Relaxed surfaces of Cs2SeWO6 (Pnma)

Miller indices refer to the conventional cell with roughly a = 7.9 Å, b = 6.7 Å, c = 15.3 Å. A slab's termination, or an adsorbate's site, needn't be the most stable one. Unless it was free, the lattice is the bulk crystal's, which may come from another functional.

A (001) slab (8 Cs, 24 O, 4 Se and 4 W atoms), relaxed in r2SCAN:
40
Lattice="6.7009 0 0 0 7.7272 0 0 0 31.2925" pbc="T T F"
O 1.675 5.754 8.18
Cs 5.026 6.645 8.791
Se 1.675 4.426 9.138
O 0.425 4.692 10.34
O 2.925 4.692 10.34
O 0.251 0.47 10.592
O 3.099 0.47 10.592
Cs 5.026 2.691 11.308
W 1.675 0.764 11.577
O 1.675 2.596 11.586
W 1.675 4.631 12.131
O 1.675 6.469 12.16
Cs 5.026 6.555 12.683
O 0.278 4.333 13.161
O 3.072 4.333 13.161
O 0.426 0.866 13.407
O 2.925 0.866 13.407
Se 1.675 0.6 14.574
Cs 5.026 2.894 15.221
O 1.675 1.919 15.571
O 5.026 5.809 15.722
Cs 1.675 4.834 16.072
Se 5.026 7.127 16.718
O 3.776 6.861 17.885
O 6.275 6.861 17.885
O 3.628 3.394 18.132
O 6.423 3.394 18.132
Cs 1.675 1.172 18.609
O 5.026 1.258 19.133
W 5.026 3.096 19.161
O 5.026 5.131 19.707
W 5.026 6.963 19.715
Cs 1.675 5.037 19.985
O 3.601 7.257 20.7
O 6.45 7.257 20.7
O 3.776 3.036 20.953
O 6.275 3.036 20.953
Se 5.026 3.301 22.154
Cs 1.675 1.082 22.502
O 5.026 1.973 23.113

A (011) slab (16 Cs, 48 O, 8 Se and 8 W atoms), relaxed in r2SCAN:
80
Lattice="7.7272 0 0 0 16.4271 0 0 0 28.0362" pbc="T T F"
Cs 6.597 7.129 8.219
Cs 4.994 15.342 8.219
O 0.694 4.851 9.136
O 3.17 13.064 9.136
O 5.605 2.07 9.235
O 4.776 4.693 9.173
O 5.986 10.284 9.235
O 6.815 12.907 9.173
Cs 0.795 1.665 9.472
Cs 3.069 9.878 9.472
Se 4.412 3.099 9.744
Se 7.178 11.312 9.744
O 4.515 7.313 10.296
O 7.076 15.526 10.296
O 0.901 7.409 10.389
O 2.962 15.623 10.389
W 0.909 5.254 10.821
W 2.954 13.468 10.821
O 2.739 5.291 10.92
O 1.125 13.505 10.92
O 6.596 5.716 11.017
O 4.995 13.93 11.017
W 4.751 5.751 11.069
W 6.84 13.965 11.069
O 4.809 3.539 11.378
O 6.782 11.753 11.378
O 0.609 3.751 11.692
O 3.254 11.964 11.692
Se 0.615 7.998 11.996
Se 3.248 16.211 11.996
O 1.937 0.722 12.364
O 1.927 8.935 12.364
O 0.923 6.454 12.706
O 2.941 14.667 12.706
Cs 6.721 1.146 12.802
O 4.524 6.054 12.789
Cs 4.87 9.359 12.802
O 7.067 14.267 12.789
Cs 2.842 3.441 13.693
Cs 1.022 11.655 13.693
Cs 6.706 4.772 14.343
Cs 4.885 12.986 14.343
O 0.661 2.16 15.247
Cs 2.858 7.068 15.235
O 3.203 10.373 15.247
Cs 1.006 15.281 15.235
O 4.786 1.76 15.33
O 6.805 9.973 15.33
O 5.801 7.492 15.672
O 5.79 15.705 15.672
Se 4.479 0.216 16.04
Se 7.112 8.429 16.04
O 4.473 4.463 16.344
O 7.118 12.676 16.344
O 0.945 4.674 16.658
O 2.918 12.888 16.658
W 0.887 2.462 16.967
O 2.733 2.497 17.019
O 1.131 10.711 17.019
W 2.976 10.676 16.967
O 6.603 2.922 17.116
O 4.988 11.136 17.116
W 4.773 2.959 17.215
W 6.818 11.173 17.215
O 4.765 0.804 17.648
O 6.826 9.018 17.648
O 0.652 0.901 17.74
O 3.212 9.114 17.74
Se 0.549 5.115 18.293
Se 3.315 13.328 18.293
Cs 4.658 6.549 18.564
Cs 6.933 14.763 18.564
O 1.741 6.143 18.802
O 2.122 14.357 18.802
O 4.558 3.363 18.9
O 0.912 3.521 18.863
O 7.033 11.577 18.9
O 2.951 11.734 18.863
Cs 2.733 1.085 19.817
Cs 1.13 9.298 19.817

A (112) slab (24 Cs, 72 O, 12 Se and 12 W atoms), relaxed in r2SCAN with the first 46 atoms held:
120
Lattice="10.228 0 0 -1.4478 18.0959 0 0 0 28.8998" pbc="T T F"
O 3.508 1.636 12.318
Cs -0.345 15.466 12.273
Se 5.212 7.02 12.386
O 6.24 8.417 12.411
O 1.129 5.62 12.519
O 6.203 5.71 12.538
O 1.092 2.914 12.647
Se 2.12 4.31 12.672
O 3.825 9.695 12.74
Cs 6.229 13.96 12.784
O 2.563 17.049 13.027
O 6.036 2.278 13.165
W 4.896 0.949 13.307
Cs 8.996 10.498 13.342
Se 2.293 12.923 13.317
O 1.686 11.322 13.594
O 6.046 10.969 13.693
Cs 8.412 4.204 13.833
O 7.507 16.806 13.811
O 4.605 7.361 13.974
O 4.979 17.831 14.089
W 5.355 9.423 14.157
O 8.965 7.401 14.338
Cs 1.255 0.594 14.609
Cs 1.687 7.903 14.645
O 3.284 13.271 14.588
O 8.438 13.323 14.665
O 4.205 1.096 14.915
W 6.367 17.171 15.096
O 6.744 8.762 15.164
O 8.566 1.136 15.279
Cs 4.758 4.294 15.421
O 4.215 9.788 15.443
O 5.676 15.624 15.56
O -0.191 15.271 15.659
W 8.274 7.549 15.946
Se -0.799 13.671 15.937
Cs 2.726 16.096 15.911
O 7.134 6.22 16.088
O 9.159 9.545 16.227
Cs 5.493 12.634 16.469
O 7.898 16.899 16.514
Se 0.822 4.187 16.582
O 1.85 5.584 16.607
O 6.967 2.787 16.715
O 1.813 2.878 16.734
Se 7.806 5.965 7.467
O 6.665 4.829 7.715
Se -0.665 10.049 8.249
O 9.462 4.944 8.316
O 0.299 11.502 8.296
O 0.356 8.782 8.494
O 7.583 7.154 8.559
Cs 0.328 16.787 8.679
O 8.292 2.279 8.781
O 8.263 12.948 8.821
Se 7.219 14.371 8.84
Cs 3.095 13.113 9.019
W 9.346 3.501 9.42
O 3.13 1.519 9.592
Cs 2.405 7.25 9.579
O 5.907 13.831 9.731
O 0.716 2.708 9.814
O 8.908 10.41 9.827
O 0.401 13.946 9.77
O 7.964 15.523 9.82
O 3.188 10.188 10.147
W -0.418 12.417 10.066
Cs 5.64 3.357 10.191
Cs 6.1 10.843 10.449
O 2.484 16.189 10.473
O 8.583 4.048 10.886
W 2.143 1.904 10.958
O 0.972 11.563 10.979
Cs 8.462 0.04 11.117
O 2.745 3.957 11.081
Cs 8.99 7.306 11.17
O 1.224 0.444 11.274
O 5.564 0.055 11.459
O 8.761 12.725 11.451
W 2.437 10.38 11.727
Se 3.535 16.522 11.689
O 1.326 9.018 11.875
O 3.327 12.377 12.024
Cs 1.781 11.08 16.75
O 6.934 0.087 16.86
Se 7.97 1.482 16.863
O -0.537 6.839 16.953
O 8.356 14.228 17.198
O 0.19 17.55 17.396
O 2.623 13.679 17.508
Se 8.178 10.082 17.557
W -0.949 16.202 17.566
O 7.611 8.445 17.802
Cs 4.243 1.224 17.988
O 1.655 8.138 17.958
Cs 4.65 8.308 18.027
O 0.217 4.517 18.18
O 4.66 4.332 18.325
W 0.852 6.622 18.307
O 0.402 15.001 18.363
O 9.252 10.448 18.746
Cs 5.628 15.757 18.825
Cs 7.475 5.245 19.01
O 3.697 10.945 19.108
W 2.048 14.307 19.064
O 8.499 16.487 19.123
O 2.363 5.912 19.334
Cs 0.68 1.398 19.479
O 6.057 12.125 19.474
O 2.726 15.905 19.475
W 3.658 4.638 19.742
O -0.148 6.932 19.683
O 3.924 13.596 19.818
Se 4.526 12.001 20.147
Cs 8.654 13.323 20.105
O 1.279 13.144 20.199
O 2.994 3.087 20.254
Cs 1.222 10.027 20.533
O 4.752 5.289 20.933

A (012) slab (24 Cs, 72 O, 12 Se and 12 W atoms), relaxed in r2SCAN with the first 80 atoms held:
120
Lattice="7.7272 0 0 0 20.1135 0 0 0 33.8113" pbc="T T F"
Se 3.27 0.338 12.463
O 7.241 18.471 12.567
O 2.992 18.747 12.613
Cs 1.167 15.671 12.685
Cs 2.898 10.814 12.837
W 0.783 5.939 12.974
O 2.621 5.927 12.964
O 4.35 8.043 12.981
O 1.958 1.084 13.13
O 4.736 4.168 13.066
O 5.822 11.205 13.187
O 0.486 4.246 13.335
W 4.646 6.351 13.342
O 0.872 8.121 13.25
O 6.484 6.362 13.353
Cs 6.762 1.475 13.479
Cs 5.03 16.731 13.632
O 6.855 13.656 13.703
O 3.378 13.932 13.75
Se 7.133 11.951 13.853
Se 0.594 8.163 14.961
O 4.35 6.181 15.065
O 0.872 6.458 15.112
Cs 2.697 3.382 15.183
Cs 0.966 18.638 15.336
O 1.243 13.751 15.462
W 3.081 13.763 15.472
O 7.241 15.868 15.479
O 1.905 8.909 15.628
O 6.855 11.992 15.564
O 2.992 15.945 15.749
O 5.769 19.029 15.685
O 3.378 12.07 15.834
W 6.944 14.175 15.841
O 5.106 14.187 15.851
Cs 4.829 9.3 15.977
Cs 6.561 4.442 16.13
O 4.736 1.367 16.201
O 0.486 1.643 16.248
Se 4.458 19.775 16.351
Se 3.27 15.987 17.46
O 7.241 14.006 17.563
O 2.992 14.282 17.61
Cs 1.167 11.207 17.681
Cs 2.898 6.349 17.834
W 0.783 1.474 17.971
O 2.621 1.462 17.96
O 4.35 3.579 17.978
O 1.958 16.733 18.126
O 4.736 19.817 18.063
O 0.872 3.656 18.247
O 5.822 6.74 18.183
W 4.646 1.886 18.339
O 6.484 1.897 18.349
O 0.486 19.894 18.332
Cs 6.762 17.124 18.476
Cs 5.03 12.267 18.628
O 6.855 9.191 18.699
O 3.378 9.467 18.746
Se 7.133 7.486 18.85
Se 0.594 3.698 19.958
O 4.35 1.717 20.062
O 0.872 1.993 20.109
Cs 2.697 19.031 20.18
Cs 0.966 14.173 20.332
O 1.243 9.286 20.459
W 3.081 9.298 20.469
O 7.241 11.403 20.476
O 1.905 4.444 20.625
O 6.855 7.528 20.561
O 2.992 11.481 20.745
O 5.769 14.564 20.682
O 3.378 7.605 20.83
O 5.106 9.722 20.848
W 6.944 9.71 20.837
Cs 4.829 4.835 20.974
Cs 6.561 20.091 21.127
O 4.736 17.015 21.198
O 0.486 17.292 21.245
Se 4.458 15.31 21.348
O 6.192 15.604 8.147
Cs 5.087 0.622 8.452
O 6.873 18.204 8.749
O 3.321 18.465 8.742
Se 7.374 16.541 8.798
Cs 4.959 14.337 10.433
W 3.043 18.257 10.441
Cs 0.886 2.903 10.541
O 7.022 16.475 10.53
O 1.223 18.328 10.5
O 7.13 0.284 10.551
O 3.039 0.327 10.748
O 5.713 3.336 10.671
O 3.277 16.54 10.819
O 5.094 18.588 10.842
W 6.94 18.67 10.839
Cs 6.497 8.394 10.985
O 4.762 5.851 11.23
Se 4.447 4.151 11.345
O 0.5 6.095 11.253
Se 3.28 11.498 22.466
O 7.227 9.553 22.558
O 2.966 9.798 22.581
Cs 1.231 7.255 22.826
W 0.787 17.092 22.972
O 2.633 17.174 22.969
O 4.45 19.222 22.993
O 2.014 12.313 23.14
O 4.688 15.322 23.063
Cs 6.841 12.746 23.27
O 0.598 15.365 23.26
O 6.504 17.434 23.312
O 0.706 19.287 23.281
Cs 2.768 1.311 23.378
W 4.684 17.505 23.371
Se 0.353 19.221 25.013
O 4.406 17.297 25.069
O 0.854 17.558 25.063
Cs 2.64 15.027 25.36
O 1.535 0.044 25.664
